Relaxed surfaces of ThC (Fm-3m)

Miller indices refer to the conventional cell with roughly a = 5.3 Å. A slab's termination, or an adsorbate's site, needn't be the most stable one. Unless it was free, the lattice is the bulk crystal's, which may come from another functional.

A (310) slab (30 C and 30 Th atoms), relaxed in r2SCAN:
60
Lattice="5.3637 0 0 0 16.9614 0 0 0 28.341" pbc="T T F"
Th 0 0.347 7.879
C 2.682 0.394 8.088
Th 2.682 2.659 8.758
Th 2.682 11.217 8.753
C 0 2.51 8.877
C 0 11.295 8.958
Th 0 5.072 9.633
Th 0 13.564 9.56
C 2.682 13.369 9.675
C 2.682 5.05 9.797
C 0 16.239 9.997
Th 2.682 16.159 10.175
Th 2.682 7.507 10.371
C 0 7.406 10.555
C 2.682 10.154 10.956
Th 0 10.087 11.052
Th 0 1.694 11.248
C 2.682 1.712 11.191
C 0 4.234 11.997
C 0 12.851 12.013
Th 2.682 4.211 12.112
Th 2.682 12.747 12.061
C 2.682 6.911 12.748
Th 0 6.782 12.889
Th 0 15.249 12.927
C 2.682 15.242 13.026
Th 2.682 9.341 13.682
C 0 9.385 13.683
Th 2.682 0.845 13.779
C 0 0.905 13.813
C 2.682 11.816 14.528
Th 0 11.876 14.562
C 2.682 3.336 14.658
Th 0 3.38 14.659
C 0 14.44 15.316
Th 2.682 14.433 15.414
Th 2.682 5.939 15.452
C 0 5.81 15.593
Th 0 8.51 16.23
C 2.682 8.487 16.344
C 2.682 16.831 16.328
Th 0 16.935 16.28
C 0 11.009 17.15
Th 2.682 11.027 17.093
Th 2.682 2.634 17.289
C 0 2.567 17.385
C 2.682 5.315 17.786
Th 0 5.214 17.97
Th 0 13.524 18.166
C 2.682 13.443 18.344
C 0 7.671 18.544
Th 2.682 7.649 18.708
C 0 16.313 18.666
Th 2.682 16.119 18.781
C 2.682 1.426 19.383
C 2.682 10.212 19.464
Th 0 1.504 19.588
Th 0 10.062 19.583
C 0 12.328 20.253
Th 2.682 12.374 20.462

A (310) slab (15 C and 15 Th atoms), relaxed in r2SCAN:
30
Lattice="5.3637 0 0 0 8.4807 0 0 0 27.493" pbc="T T F"
Th 0 0.246 7.914
C 2.682 0.324 8.1
Th 2.682 2.598 8.747
C 0 2.444 8.879
Th 0 5.001 9.569
C 2.682 4.956 9.726
C 0 7.63 10.067
Th 2.682 7.6 10.226
Th 0 1.673 11.242
C 2.682 1.7 11.191
C 0 4.328 11.948
Th 2.682 4.237 12.075
Th 0 6.78 12.878
C 2.682 6.815 12.897
C 0 0.848 13.746
Th 2.682 0.848 13.746
Th 0 3.397 14.615
C 2.682 3.362 14.596
Th 2.682 5.94 15.418
C 0 5.849 15.545
Th 0 0.023 16.251
C 2.682 8.477 16.302
Th 2.682 2.577 17.267
C 0 2.547 17.426
C 2.682 5.221 17.767
Th 0 5.176 17.924
C 0 7.733 18.614
Th 2.682 7.579 18.746
C 2.682 1.372 19.393
Th 0 1.45 19.579

A (511) slab (30 C and 30 Th atoms), relaxed in r2SCAN:
60
Lattice="7.5854 0 0 -1.8963 9.8537 0 0 0 31.1035" pbc="T T F"
Th -0.014 0.552 7.881
C 1.592 2.056 8.578
C 5.944 2.053 8.615
Th 3.868 3.527 8.861
Th 0.015 3.859 8.929
C 5.522 5.397 9.565
C 1.87 5.576 9.643
Th 3.771 7.203 9.895
Th 0.074 7.304 9.961
C 5.668 9.284 9.981
C 1.837 8.959 10.639
Th 5.673 1.05 10.85
Th 1.94 1.073 10.832
C 3.796 2.856 11.182
C 0.031 3.006 11.469
Th 1.926 4.705 11.929
Th 5.695 4.735 11.935
C -0.036 6.618 12.343
C 3.842 6.653 12.36
Th 1.908 8.374 12.986
Th 5.694 8.382 13.027
C 1.83 0.37 13.526
C 5.732 0.355 13.57
Th 0.002 2.165 13.966
Th 3.807 2.178 14.026
C 5.626 3.999 14.528
C 1.911 4.035 14.626
Th 0.009 5.817 15.038
Th 3.796 5.813 15.05
C 1.896 7.664 15.552
C 5.689 7.664 15.552
Th -0.003 9.515 16.053
Th 3.784 9.511 16.066
C 3.778 1.439 16.477
C 0.063 1.475 16.576
Th 1.882 3.296 17.078
Th 5.687 3.309 17.137
C -0.043 5.119 17.533
C 3.859 5.105 17.577
Th 5.684 6.946 18.077
Th 1.884 6.954 18.118
C -0.05 8.675 18.744
C 3.829 8.71 18.76
Th -0.006 0.74 19.168
Th 3.764 0.769 19.175
C 5.658 2.468 19.634
C 1.893 2.618 19.922
Th 0.016 4.424 20.254
Th 3.749 4.401 20.271
C 1.955 6.369 20.465
C 5.71 6.044 21.122
Th 3.718 8.024 21.142
Th 0.022 8.125 21.208
C 0.167 0.077 21.538
C 1.923 9.752 21.461
Th 5.674 1.616 22.175
Th 1.821 1.947 22.243
C -0.255 3.421 22.489
C 4.097 3.418 22.526
Th 5.703 4.922 23.223

A (210) slab (13 C and 13 Th atoms), relaxed in r2SCAN:
26
Lattice="5.3637 0 0 -2.6818 5.9968 0 0 0 30.0122" pbc="T T F"
Th 0 0.162 7.958
C 2.682 0.184 8.165
Th 2.682 2.346 9.085
C 0 2.154 9.178
C 2.682 4.867 9.991
Th 0 4.747 10.098
C 2.682 1.287 11.389
Th 0 1.179 11.45
C 0 3.604 12.642
Th 2.682 3.584 12.641
C 2.682 5.949 13.811
Th 0 5.976 13.784
Th 0 2.399 15.006
C 2.682 2.399 15.006
C 0 4.845 16.201
Th 2.682 4.818 16.228
C 0 1.193 17.37
Th 2.682 1.213 17.372
C 2.682 3.51 18.623
Th 0 3.618 18.562
Th 0 0.051 19.914
C 0 5.927 20.021
C 0 2.644 20.834
Th 2.682 2.451 20.927
C 2.682 4.613 21.847
Th 0 4.635 22.054
